Relaxed point defects in MgCd7O8 (P3m1)

Each is one defect in a periodic cell, named by the atoms that it adds and removes. Nearby atoms may have rearranged, and its site needn't be the most stable one. Unless it was free, the lattice is the bulk crystal's, which may come from another functional.

Bi in place of one Mg atom (BiCd42Mg5O48, charge +3), loosely relaxed in r2SCAN:
96
Lattice="0 0 -11.1953 0 -12.4411 0 -10.7743 -6.2206 0" pbc="T T T"
O -7.183 -12.443 -9.268
O -3.59 -6.221 -9.268
O -8.97 -15.6 -9.053
O -3.553 -12.406 -9.053
O -1.805 -9.38 -9.053
O -9.027 -9.315 -9.052
O -10.773 -6.223 -9.148
O -7.221 -6.187 -9.052
O -1.747 -3.092 -9.052
O -5.367 -9.342 -9.049
O 0 -6.196 -9.047
O -5.408 -3.122 -9.049
Cd -3.596 -14.515 -8.454
Cd -7.178 -8.295 -8.453
Cd -0.001 -8.289 -8.452
Cd -7.184 -14.457 -8.427
Cd -8.927 -11.432 -8.428
Cd -5.438 -11.433 -8.43
Cd -3.591 -8.236 -8.427
Cd -5.336 -5.212 -8.43
Cd -1.847 -5.21 -8.428
Cd -8.927 -17.593 -8.231
Cd -1.846 -11.373 -8.231
Cd 0.001 -2.131 -8.228
O -7.19 -8.293 -6.253
O 0.001 -8.307 -6.251
O -3.582 -2.072 -6.254
O -7.178 -14.348 -6.22
O -8.832 -11.497 -6.221
O -5.536 -11.491 -6.223
O -3.594 -8.126 -6.22
O -5.237 -5.269 -6.223
O -1.941 -5.275 -6.221
O -1.647 -11.493 -6.06
O -10.772 -8.128 -6.055
O -9.124 -5.272 -6.059
Cd -5.355 -9.352 -5.69
Cd 0.001 -6.188 -5.69
Cd -5.416 -3.131 -5.69
Cd -8.94 -15.514 -5.63
Mg -7.181 -12.445 -5.644
Cd -3.644 -12.432 -5.63
Cd -8.959 -9.387 -5.63
Cd -1.833 -9.293 -5.63
Cd -7.127 -6.212 -5.63
Mg -3.591 -6.223 -5.644
Cd -1.812 -3.165 -5.63
Mg -10.773 -6.223 -5.49
O -7.18 -12.441 -3.695
O -3.591 -6.22 -3.695
O -10.773 -12.412 -3.474
O -5.363 -9.343 -3.474
O -10.772 -6.221 -3.488
O -5.408 -3.122 -3.474
O -8.949 -15.515 -3.404
O -3.633 -12.43 -3.405
O -8.961 -9.374 -3.404
O -1.824 -9.295 -3.404
O -7.138 -6.209 -3.405
O -1.809 -3.153 -3.405
Cd -8.946 -17.604 -2.983
Cd -1.824 -11.384 -2.983
Cd -10.772 -8.331 -2.987
Cd -3.615 -14.526 -2.859
Cd -7.155 -8.306 -2.86
Cd 0.001 -8.262 -2.858
Cd -7.142 -14.431 -2.849
Cd -8.925 -11.479 -2.849
Cd -5.475 -11.409 -2.848
Cd -3.63 -8.21 -2.849
Cd -1.847 -5.257 -2.849
Cd -5.296 -5.188 -2.849
O -10.773 -14.582 -0.641
O -7.122 -14.329 -0.626
O -8.847 -11.554 -0.626
O -1.702 -11.46 -0.633
O -5.581 -11.45 -0.626
O -7.234 -8.267 -0.643
O -10.772 -8.192 -0.635
O -3.65 -8.107 -0.626
O -1.925 -5.333 -0.626
O -9.069 -5.24 -0.633
O -5.192 -5.227 -0.626
O -3.535 -2.047 -0.642
Cd -5.392 -9.33 -0.06
Cd 0.001 -6.235 -0.058
Cd -5.378 -3.108 -0.06
Cd -8.886 -15.43 -0.038
Mg -7.183 -12.444 -0.021
Cd -3.745 -12.431 -0.038
Cd -8.911 -9.475 -0.036
Cd -1.885 -9.208 -0.038
Cd -7.025 -6.211 -0.037
Mg -3.589 -6.221 -0.021
Cd -1.857 -3.254 -0.036
Bi 0.001 -0.002 -0.008

Bi in place of one Mg atom (BiCd84Mg11O96, charge +1), relaxed in r2SCAN:
192
Lattice="7.1829 -12.4411 0 -7.1829 -12.4411 0 0 0 -16.7929" pbc="T T T"
O 3.59 -18.661 -14.85
O 0 -12.443 -14.85
O 3.593 -6.221 -14.85
O -0.001 0 -14.727
O 0 -18.64 -14.643
O -1.776 -15.564 -14.644
O 1.775 -15.563 -14.643
O -3.598 -12.42 -14.623
O 3.599 -12.419 -14.622
O -5.371 -9.349 -14.625
O -1.826 -9.348 -14.634
O 1.825 -9.348 -14.634
O 5.371 -9.349 -14.624
O -0.001 -6.187 -14.634
O -1.772 -3.115 -14.623
O 1.772 -3.116 -14.623
Cd 0 -8.295 -14.061
Cd 0 -20.727 -14.029
Cd -1.841 -17.652 -14.013
Cd 1.84 -17.652 -14.013
Cd -3.582 -14.521 -14.026
Cd -0.001 -14.463 -14.014
Cd 3.582 -14.521 -14.027
Cd -1.739 -11.432 -13.996
Cd 1.738 -11.432 -13.996
Cd -3.587 -8.232 -13.997
Cd 3.586 -8.232 -13.997
Cd -1.849 -5.22 -13.996
Cd 1.847 -5.221 -13.996
Cd -5.37 -11.395 -13.907
Cd 5.37 -11.396 -13.906
Cd 0 -2.093 -13.907
O 0 -8.294 -11.851
O 0 -20.742 -11.823
O -1.945 -17.712 -11.798
O 1.945 -17.711 -11.798
O -3.596 -14.512 -11.821
O 3.597 -14.512 -11.821
O 0 -14.342 -11.799
O -1.649 -11.493 -11.783
O 1.65 -11.494 -11.783
O -3.596 -8.122 -11.784
O 3.596 -8.123 -11.784
O -1.946 -5.266 -11.784
O 1.947 -5.266 -11.783
O -5.536 -11.491 -11.722
O 5.536 -11.49 -11.721
O 0.001 -1.901 -11.722
Cd 0 -18.624 -11.255
Cd -1.761 -15.571 -11.254
Cd 1.762 -15.571 -11.254
Cd -1.822 -9.345 -11.255
Cd 1.822 -9.346 -11.255
Cd 0 -6.19 -11.254
Mg -3.588 -18.66 -11.204
Mg 3.588 -18.66 -11.205
Cd -3.577 -12.414 -11.202
Mg 0 -12.445 -11.205
Cd 3.578 -12.414 -11.202
Cd -5.356 -9.332 -11.203
Cd 5.357 -9.332 -11.202
Cd -1.779 -3.136 -11.202
Cd 1.78 -3.136 -11.202
Mg 0.001 0 -11.137
O -3.587 -18.66 -9.255
O 3.586 -18.66 -9.255
O 0 -12.447 -9.255
O 0 -0.001 -9.186
O 0 -18.633 -9.043
O -1.769 -15.568 -9.042
O 1.768 -15.568 -9.043
O -3.594 -12.413 -8.992
O 3.594 -12.413 -8.992
O -5.363 -9.348 -8.993
O -1.819 -9.344 -9.042
O 1.818 -9.344 -9.043
O 5.362 -9.349 -8.992
O -0.001 -6.196 -9.042
O -1.769 -3.124 -8.992
O 1.768 -3.124 -8.992
Cd -0.001 -8.295 -8.463
Cd 0 -20.723 -8.448
Cd -1.843 -17.654 -8.414
Cd 1.842 -17.653 -8.414
Cd -3.58 -14.523 -8.449
Cd 0 -14.461 -8.414
Cd 3.579 -14.523 -8.449
Cd -5.435 -11.433 -8.36
Cd -1.735 -11.428 -8.415
Cd 1.735 -11.428 -8.414
Cd 5.435 -11.433 -8.361
Cd -3.582 -8.231 -8.414
Cd 3.58 -8.231 -8.414
Cd -1.847 -5.226 -8.414
Cd 1.846 -5.227 -8.414
Cd -0.001 -2.019 -8.361
O 0 -8.293 -6.253
O 0 -20.72 -6.239
O -1.944 -17.711 -6.196
O 1.944 -17.71 -6.196
O -3.577 -14.522 -6.239
O 3.577 -14.523 -6.24
O 0 -14.343 -6.197
O -1.636 -11.486 -6.198
O 1.636 -11.486 -6.198
O -3.583 -8.115 -6.198
O 3.583 -8.115 -6.198
O -1.947 -5.281 -6.198
O 1.947 -5.281 -6.198
O -5.535 -11.489 -6.125
O 5.535 -11.489 -6.126
O 0 -1.903 -6.126
Cd 0 -18.615 -5.652
Cd -1.755 -15.574 -5.653
Cd 1.755 -15.574 -5.652
Cd -3.567 -12.416 -5.679
Cd 3.568 -12.416 -5.68
Cd -5.354 -9.322 -5.678
Cd -1.822 -9.345 -5.671
Cd 1.822 -9.345 -5.672
Cd 5.354 -9.322 -5.679
Cd 0 -6.189 -5.671
Cd -1.786 -3.142 -5.68
Cd 1.786 -3.142 -5.68
Mg -3.588 -18.659 -5.615
Mg 3.588 -18.659 -5.615
Mg 0 -12.445 -5.615
Mg 0 0 -5.553
O -3.584 -18.657 -3.665
O 3.583 -18.657 -3.665
O -0.001 -12.45 -3.665
O -0.001 0 -3.569
O -3.558 -12.435 -3.455
O 3.556 -12.435 -3.455
O -5.365 -9.306 -3.453
O -1.817 -9.343 -3.454
O 1.815 -9.342 -3.454
O 5.363 -9.305 -3.454
O 0 -6.197 -3.454
O -1.808 -3.143 -3.455
O 1.807 -3.143 -3.455
O 0 -18.627 -3.432
O -1.764 -15.57 -3.433
O 1.762 -15.57 -3.433
Cd -0.001 -20.722 -2.866
Cd -3.579 -14.523 -2.867
Cd 3.577 -14.522 -2.866
Cd -5.371 -11.396 -2.932
Cd 5.368 -11.395 -2.932
Cd -0.001 -8.294 -2.873
Cd -0.001 -2.095 -2.932
Cd -1.847 -17.655 -2.82
Cd 1.846 -17.655 -2.82
Cd -0.001 -14.455 -2.82
Cd -1.731 -11.423 -2.836
Cd 1.729 -11.423 -2.836
Cd -3.575 -8.228 -2.837
Cd 3.573 -8.228 -2.837
Cd -1.845 -5.232 -2.836
Cd 1.844 -5.232 -2.836
O -5.33 -11.368 -0.656
O 5.326 -11.366 -0.656
O -0.001 -8.293 -0.662
O 0 -2.148 -0.657
O -0.001 -20.731 -0.644
O -1.95 -17.713 -0.595
O 1.95 -17.713 -0.595
O -3.589 -14.516 -0.645
O 3.588 -14.516 -0.644
O 0 -14.335 -0.595
O -1.606 -11.469 -0.617
O 1.605 -11.469 -0.617
O -3.552 -8.094 -0.618
O 3.551 -8.094 -0.618
O -1.948 -5.316 -0.617
O 1.947 -5.316 -0.617
Cd 0 -18.608 -0.067
Cd -1.751 -15.576 -0.067
Cd 1.75 -15.575 -0.067
Cd -1.815 -9.341 -0.061
Cd 1.814 -9.34 -0.062
Cd 0 -6.198 -0.061
Bi -0.001 -0.004 -0.095
Cd -3.47 -12.433 -0.034
Mg -0.001 -12.439 -0.01
Cd 3.469 -12.432 -0.033
Cd -5.319 -9.226 -0.036
Cd 5.317 -9.225 -0.035
Mg -3.591 -6.22 -0.01
Mg 3.59 -6.22 -0.009
Cd -1.851 -3.22 -0.034
Cd 1.851 -3.22 -0.034

Bi in place of one Mg atom (BiCd84Mg11O96, charge +2, atomic moments summing to 0.9 μB), relaxed in r2SCAN:
192
Lattice="7.1829 -12.4411 0 -7.1829 -12.4411 0 0 0 -16.7929" pbc="T T T"
O 0.001 -12.442 -14.853
O -3.591 -6.222 -14.853
O 3.591 -6.222 -14.853
O 0.001 -18.645 -14.653
O -1.78 -15.561 -14.653
O 1.78 -15.561 -14.653
O 0.001 -0.001 -14.735
O -3.61 -12.419 -14.636
O 3.611 -12.419 -14.637
O -5.376 -9.361 -14.638
O -1.828 -9.351 -14.634
O 1.829 -9.35 -14.634
O 5.377 -9.36 -14.638
O 0 -6.184 -14.634
O -1.765 -3.105 -14.637
O 1.765 -3.106 -14.637
Cd 0 -8.295 -14.057
Cd 0 -20.724 -14.019
Cd -1.839 -17.651 -14.016
Cd 1.84 -17.651 -14.015
Cd -3.581 -14.523 -14.017
Cd 0 -14.466 -14.016
Cd 3.581 -14.522 -14.018
Cd -1.739 -11.436 -13.993
Cd 1.74 -11.435 -13.993
Cd -3.589 -8.232 -13.994
Cd 3.59 -8.232 -13.994
Cd -1.849 -5.219 -13.993
Cd 1.85 -5.219 -13.993
Cd -5.351 -11.385 -13.871
Cd 5.352 -11.385 -13.871
Cd 0 -2.116 -13.871
O 0.001 -8.294 -11.85
O 0.001 -20.747 -11.819
O -1.943 -17.711 -11.803
O 1.945 -17.71 -11.802
O -3.601 -14.509 -11.817
O 3.603 -14.509 -11.818
O 0.001 -14.344 -11.803
O -1.653 -11.497 -11.784
O 1.655 -11.497 -11.784
O -3.6 -8.126 -11.785
O 3.602 -8.126 -11.784
O -1.946 -5.26 -11.784
O 1.947 -5.26 -11.784
O -5.538 -11.492 -11.703
O 5.541 -11.492 -11.704
O 0.002 -1.897 -11.704
Cd 0.001 -18.622 -11.251
Cd -1.761 -15.571 -11.251
Cd 1.763 -15.571 -11.25
Cd -1.822 -9.346 -11.25
Cd 1.823 -9.346 -11.25
Cd 0.001 -6.189 -11.25
Mg -3.587 -18.66 -11.205
Mg 3.588 -18.66 -11.205
Cd -3.572 -12.418 -11.175
Mg 0.001 -12.446 -11.205
Cd 3.574 -12.417 -11.175
Cd -5.357 -9.326 -11.175
Cd 5.359 -9.326 -11.175
Cd -1.784 -3.138 -11.175
Cd 1.785 -3.138 -11.175
Mg 0.001 0 -11.103
O -3.586 -18.66 -9.255
O 3.587 -18.66 -9.255
O 0.001 -12.447 -9.255
O 0.001 -0.001 -9.153
O 0.001 -18.635 -9.04
O -1.769 -15.567 -9.04
O 1.771 -15.567 -9.039
O -3.595 -12.414 -8.968
O 3.596 -12.414 -8.967
O -5.363 -9.35 -8.968
O -1.819 -9.345 -9.039
O 1.82 -9.346 -9.039
O 5.365 -9.35 -8.967
O 0 -6.196 -9.039
O -1.768 -3.122 -8.968
O 1.769 -3.122 -8.967
Cd 0.001 -8.296 -8.463
Cd 0.001 -20.719 -8.43
Cd -1.842 -17.654 -8.414
Cd 1.843 -17.654 -8.413
Cd -3.575 -14.526 -8.43
Cd 0 -14.461 -8.414
Cd 3.577 -14.525 -8.43
Cd -1.73 -11.428 -8.407
Cd 1.731 -11.428 -8.407
Cd -3.577 -8.228 -8.407
Cd 3.578 -8.228 -8.407
Cd -1.847 -5.231 -8.407
Cd 1.847 -5.231 -8.407
Cd -5.432 -11.432 -8.332
Cd 5.433 -11.432 -8.332
Cd 0 -2.022 -8.332
O 0.001 -8.294 -6.252
O 0.001 -20.719 -6.219
O -1.943 -17.711 -6.196
O 1.945 -17.711 -6.196
O -3.576 -14.523 -6.22
O 3.578 -14.523 -6.219
O 0.001 -14.344 -6.196
O -1.635 -11.486 -6.19
O 1.638 -11.486 -6.189
O -3.581 -8.116 -6.19
O 3.584 -8.116 -6.19
O -1.945 -5.282 -6.19
O 1.948 -5.282 -6.19
O -5.53 -11.488 -6.092
O 5.534 -11.488 -6.092
O 0.001 -1.908 -6.092
Cd 0.001 -18.609 -5.656
Cd -1.748 -15.578 -5.656
Cd 1.751 -15.578 -5.656
Cd -3.559 -12.417 -5.672
Cd 3.562 -12.417 -5.672
Cd -5.35 -9.317 -5.671
Cd -1.819 -9.345 -5.674
Cd 1.821 -9.345 -5.674
Cd 5.352 -9.316 -5.672
Cd 0.001 -6.192 -5.674
Cd -1.79 -3.149 -5.673
Cd 1.792 -3.149 -5.672
Mg -3.584 -18.659 -5.615
Mg 3.587 -18.659 -5.615
Mg 0.001 -12.448 -5.615
Mg 0.002 -0.001 -5.54
O -3.579 -18.657 -3.664
O 3.581 -18.657 -3.664
O 0.001 -12.455 -3.664
O -1.815 -9.343 -3.454
O 1.817 -9.343 -3.454
O 0.001 -6.199 -3.454
O 0.002 -0.002 -3.543
O 0.001 -18.623 -3.434
O -1.758 -15.574 -3.434
O 1.76 -15.573 -3.434
O -3.552 -12.437 -3.435
O 3.554 -12.436 -3.435
O -5.362 -9.304 -3.434
O 5.364 -9.304 -3.435
O -1.809 -3.147 -3.436
O 1.81 -3.147 -3.435
Cd -5.362 -11.394 -2.972
Cd 5.365 -11.393 -2.973
Cd 0.001 -2.102 -2.972
Cd 0.001 -20.711 -2.877
Cd -3.568 -14.53 -2.876
Cd 3.569 -14.529 -2.876
Cd 0.001 -8.296 -2.883
Cd -1.844 -17.655 -2.822
Cd 1.845 -17.655 -2.823
Cd 0.001 -14.458 -2.822
Cd -1.721 -11.419 -2.844
Cd 1.722 -11.419 -2.844
Cd -3.566 -8.224 -2.844
Cd 3.568 -8.224 -2.844
Cd -1.845 -5.243 -2.844
Cd 1.846 -5.243 -2.844
O 0.002 -20.741 -0.653
O -3.594 -14.513 -0.653
O 3.597 -14.512 -0.653
O -5.399 -11.414 -0.651
O 5.402 -11.413 -0.653
O 0.002 -8.295 -0.67
O 0.002 -2.057 -0.653
O -1.951 -17.716 -0.597
O 1.954 -17.715 -0.598
O 0.002 -14.334 -0.598
O -1.612 -11.468 -0.62
O 1.615 -11.468 -0.62
O -3.553 -8.104 -0.62
O 3.557 -8.105 -0.62
O -1.941 -5.31 -0.62
O 1.943 -5.311 -0.62
Cd 0.002 -18.607 -0.073
Cd -1.747 -15.579 -0.073
Cd 1.75 -15.579 -0.073
Cd -1.806 -9.337 -0.056
Cd 1.81 -9.338 -0.056
Cd 0.001 -6.207 -0.057
Bi -0.001 -0.002 -0.057
Cd -1.859 -21.654 -0.035
Cd 1.863 -21.653 -0.036
Cd -5.315 -15.668 -0.035
Cd 5.319 -15.667 -0.035
Cd -3.454 -12.445 -0.033
Mg 0.002 -12.439 -0.011
Cd 3.458 -12.444 -0.034
Mg -3.587 -6.222 -0.012
Mg 3.59 -6.222 -0.012

Bi in place of one Mg atom (BiCd42Mg5O48, charge +3), loosely relaxed in HSE06:
96
Lattice="0 0 -11.1953 0 -12.4411 0 -10.7743 -6.2206 0" pbc="T T T"
O -7.183 -12.442 -9.266
O -3.59 -6.221 -9.266
O 0 0 -9.188
O -1.807 -9.366 -9.05
O -8.966 -15.586 -9.05
O -3.566 -12.412 -9.05
O -9.015 -9.323 -9.049
O -5.371 -9.339 -9.042
O -7.207 -6.191 -9.049
O 0.001 -6.202 -9.041
O -5.402 -3.119 -9.042
O -1.758 -3.102 -9.049
Cd -7.174 -14.452 -8.422
Cd -8.928 -11.442 -8.423
Cd -5.446 -11.428 -8.424
Cd -7.179 -8.295 -8.438
Cd 0 -8.291 -8.438
Cd -3.599 -8.231 -8.423
Cd -5.327 -5.207 -8.424
Cd -1.845 -5.221 -8.423
Cd -3.594 -2.074 -8.439
Cd -1.868 -11.362 -8.254
Cd -8.906 -5.141 -8.254
Cd 0.001 -2.155 -8.254
O -10.773 -14.527 -6.245
O -7.179 -14.355 -6.218
O -8.838 -11.491 -6.219
O -5.528 -11.487 -6.219
O -7.189 -8.293 -6.246
O -3.592 -8.134 -6.218
O -5.244 -5.266 -6.219
O -1.933 -5.27 -6.219
O -3.582 -2.072 -6.246
O -1.659 -11.486 -6.094
O -10.773 -8.14 -6.092
O -9.112 -5.265 -6.094
Cd -10.773 -12.415 -5.679
Cd -5.36 -9.349 -5.68
Cd -5.411 -3.128 -5.679
Cd -8.945 -15.511 -5.623
Mg -7.182 -12.444 -5.637
Cd -3.644 -12.439 -5.622
Cd -8.955 -9.383 -5.623
Cd -1.826 -9.29 -5.623
Cd -7.127 -6.218 -5.623
Mg -3.59 -6.223 -5.637
Cd -1.816 -3.162 -5.623
Mg -10.773 -6.222 -5.539
O -7.182 -12.441 -3.681
O -3.589 -6.22 -3.681
O -10.773 -12.422 -3.468
O -5.371 -9.339 -3.469
O -10.773 -6.22 -3.534
O -5.401 -3.118 -3.468
O -8.95 -15.525 -3.401
O -3.627 -12.429 -3.401
O -8.969 -9.367 -3.402
O -1.823 -9.304 -3.401
O -7.145 -6.208 -3.401
O -1.803 -3.146 -3.402
Cd -1.812 -11.394 -3.002
Cd -10.773 -8.314 -3.004
Cd -8.96 -5.173 -3.002
Cd -7.143 -14.439 -2.854
Cd -8.931 -11.475 -2.853
Cd -5.471 -11.407 -2.853
Cd -7.163 -8.304 -2.856
Cd 0.001 -8.272 -2.855
Cd -3.63 -8.218 -2.854
Cd -1.84 -5.254 -2.853
Cd -5.3 -5.186 -2.853
Cd -3.609 -2.083 -2.855
O -10.773 -14.563 -0.641
O -7.128 -14.339 -0.629
O -8.852 -11.542 -0.628
O -1.676 -11.475 -0.622
O -5.568 -11.45 -0.628
O -7.22 -8.275 -0.642
O -10.773 -8.161 -0.623
O -3.644 -8.118 -0.629
O -9.095 -5.254 -0.622
O -1.92 -5.321 -0.628
O -5.205 -5.229 -0.629
O -3.551 -2.055 -0.641
Cd -5.383 -9.334 -0.05
Cd -5.388 -3.114 -0.05
Cd -8.9 -15.409 -0.028
Cd -3.756 -12.452 -0.028
Cd -10.773 -12.444 -0.049
Mg -7.183 -12.443 -0.026
Cd -8.889 -9.472 -0.027
Cd -1.872 -9.187 -0.028
Bi -10.771 -6.226 -0.034
Cd -7.016 -6.231 -0.027
Mg -3.589 -6.222 -0.026
Cd -1.881 -3.251 -0.027

Bi in place of one Mg atom (BiCd42Mg5O48, charge +2, atomic moments summing to 0.9 μB), loosely relaxed in HSE06:
96
Lattice="0 0 -11.1953 0 -12.4411 0 -10.7743 -6.2206 0" pbc="T T T"
O -7.181 -12.443 -9.257
O -3.589 -6.222 -9.257
O -10.771 -6.223 -9.151
O -8.959 -15.581 -9.038
O -10.772 -12.422 -9.039
O -3.573 -12.413 -9.038
O -1.81 -9.361 -9.037
O -9.009 -9.332 -9.037
O -5.368 -9.341 -9.038
O -7.197 -6.193 -9.036
O -5.402 -3.121 -9.039
O -1.762 -3.112 -9.036
Cd -10.772 -14.512 -8.444
Cd -7.173 -14.455 -8.417
Cd -8.928 -11.443 -8.418
Cd -5.442 -11.429 -8.419
Cd -7.178 -8.297 -8.44
Cd -3.597 -8.234 -8.418
Cd -5.328 -5.208 -8.418
Cd -1.843 -5.222 -8.417
Cd -3.593 -2.075 -8.442
Cd -1.833 -11.383 -8.283
Cd -10.772 -8.342 -8.283
Cd -8.937 -5.161 -8.283
O -10.772 -14.524 -6.247
O -7.177 -14.355 -6.211
O -8.837 -11.494 -6.211
O -5.529 -11.487 -6.212
O -7.185 -8.296 -6.244
O -3.593 -8.134 -6.212
O -5.241 -5.266 -6.211
O -1.933 -5.273 -6.211
O -3.585 -2.074 -6.246
O -1.657 -11.488 -6.107
O -10.772 -8.14 -6.107
O -9.113 -5.267 -6.107
Cd -10.772 -12.416 -5.672
Cd -5.358 -9.35 -5.672
Cd -5.411 -3.129 -5.671
Cd -8.946 -15.523 -5.633
Mg -7.18 -12.445 -5.629
Cd -3.633 -12.434 -5.632
Cd -8.964 -9.378 -5.633
Cd -1.825 -9.302 -5.634
Cd -7.137 -6.214 -5.634
Mg -3.589 -6.224 -5.629
Cd -1.807 -3.157 -5.634
Mg -10.772 -6.224 -5.542
O -7.18 -12.444 -3.672
O -3.588 -6.223 -3.672
O -10.772 -12.422 -3.459
O -5.366 -9.343 -3.46
O -10.771 -6.223 -3.548
O -5.402 -3.122 -3.459
O -8.951 -15.527 -3.416
O -3.625 -12.432 -3.415
O -8.966 -9.368 -3.416
O -1.819 -9.307 -3.417
O -7.144 -6.212 -3.417
O -1.803 -3.147 -3.417
Cd -1.81 -11.396 -2.969
Cd -10.772 -8.317 -2.969
Cd -8.958 -5.176 -2.968
Cd -7.164 -8.304 -2.851
Cd -10.772 -14.497 -2.848
Cd -7.149 -14.445 -2.844
Cd -8.929 -11.468 -2.844
Cd -5.463 -11.414 -2.842
Cd -3.619 -8.225 -2.843
Cd -5.306 -5.194 -2.843
Cd -1.84 -5.247 -2.844
Cd -3.605 -2.083 -2.849
O -10.771 -14.552 -0.634
O -7.129 -14.337 -0.621
O -8.842 -11.544 -0.622
O -5.566 -11.456 -0.62
O -1.766 -11.424 -0.641
O -10.77 -8.273 -0.641
O -7.208 -8.282 -0.636
O -3.638 -8.116 -0.62
O -1.924 -5.322 -0.621
O -8.999 -5.204 -0.639
O -5.2 -5.236 -0.621
O -3.559 -2.062 -0.634
Cd -10.771 -12.437 -0.05
Bi 0 -0.008 -0.058
Cd -8.898 -15.435 -0.03
Mg -7.179 -12.446 -0.018
Cd -3.729 -12.44 -0.029
Cd -8.907 -9.463 -0.028
Cd -5.377 -9.339 -0.049
Cd -1.869 -9.215 -0.029
Cd -7.035 -6.22 -0.027
Mg -3.587 -6.224 -0.018
Cd -1.859 -3.241 -0.027
Cd -5.391 -3.118 -0.049

Bi in place of one Mg atom (BiCd42Mg5O48, charge +1), loosely relaxed in HSE06:
96
Lattice="0 0 -11.1953 0 -12.4411 0 -10.7743 -6.2206 0" pbc="T T T"
O -7.181 -12.442 -9.246
O -3.589 -6.221 -9.246
O -10.773 -6.222 -9.125
O -8.954 -15.574 -9.025
O -10.773 -12.42 -9.031
O -3.583 -12.413 -9.022
O -1.816 -9.353 -9.025
O -9.005 -9.339 -9.022
O -5.369 -9.341 -9.028
O -7.188 -6.192 -9.023
O -5.403 -3.121 -9.028
O -1.765 -3.119 -9.023
Cd -10.773 -14.515 -8.455
Cd -7.174 -14.456 -8.409
Cd -8.929 -11.443 -8.41
Cd -5.442 -11.427 -8.41
Cd -7.181 -8.294 -8.445
Cd -3.598 -8.235 -8.411
Cd -5.329 -5.207 -8.409
Cd -1.842 -5.222 -8.409
Cd -3.591 -2.074 -8.447
Cd -1.811 -11.395 -8.305
Cd -10.773 -8.314 -8.304
Cd -8.961 -5.175 -8.306
O -10.773 -14.52 -6.254
O -7.176 -14.351 -6.202
O -8.836 -11.497 -6.203
O -5.533 -11.486 -6.202
O -7.182 -8.297 -6.245
O -3.595 -8.13 -6.203
O -5.238 -5.266 -6.202
O -1.934 -5.276 -6.201
O -3.589 -2.077 -6.247
O -1.658 -11.486 -6.113
O -10.772 -8.142 -6.112
O -9.112 -5.266 -6.114
Cd -10.772 -12.419 -5.661
Cd -5.358 -9.349 -5.661
Cd -5.412 -3.129 -5.661
Cd -8.948 -15.532 -5.639
Mg -7.181 -12.444 -5.614
Cd -3.625 -12.431 -5.639
Cd -8.971 -9.373 -5.638
Cd -1.823 -9.31 -5.641
Cd -7.146 -6.209 -5.638
Mg -3.589 -6.224 -5.614
Cd -1.8 -3.151 -5.638
Mg -10.773 -6.224 -5.545
O -7.182 -12.443 -3.659
O -3.589 -6.223 -3.659
O -10.773 -6.222 -3.562
O -8.958 -15.526 -3.43
O -10.773 -12.422 -3.449
O -3.625 -12.437 -3.43
O -8.964 -9.365 -3.43
O -5.368 -9.342 -3.45
O -1.815 -9.304 -3.432
O -7.147 -6.215 -3.428
O -5.404 -3.122 -3.449
O -1.808 -3.142 -3.429
Cd -1.812 -11.395 -2.922
Cd -10.772 -8.315 -2.919
Cd -8.961 -5.176 -2.919
Cd -7.161 -14.453 -2.83
Cd -8.932 -11.457 -2.829
Cd -5.454 -11.419 -2.828
Cd -7.17 -8.301 -2.833
Cd 0.001 -8.282 -2.829
Cd -3.612 -8.232 -2.829
Cd -5.317 -5.199 -2.828
Cd -1.839 -5.235 -2.83
Cd -3.602 -2.08 -2.831
O -1.85 -11.375 -0.652
O -7.127 -14.327 -0.612
O -8.839 -11.547 -0.612
O -5.579 -11.454 -0.611
O -10.772 -8.355 -0.65
O -7.201 -8.284 -0.619
O 0.001 -8.318 -0.614
O -3.645 -8.106 -0.611
O -1.933 -5.327 -0.613
O -8.925 -5.158 -0.649
O -5.194 -5.234 -0.611
O -3.57 -2.064 -0.617
Bi -0.001 -12.439 -0.099
Cd -8.894 -15.46 -0.035
Cd -10.773 -12.421 -0.047
Mg -7.182 -12.444 -0.01
Cd -3.713 -12.417 -0.033
Cd -8.936 -9.45 -0.032
Cd -5.371 -9.342 -0.044
Cd -1.878 -9.24 -0.034
Cd -7.059 -6.199 -0.033
Mg -3.59 -6.222 -0.01
Cd -1.834 -3.23 -0.032
Cd -5.402 -3.122 -0.045
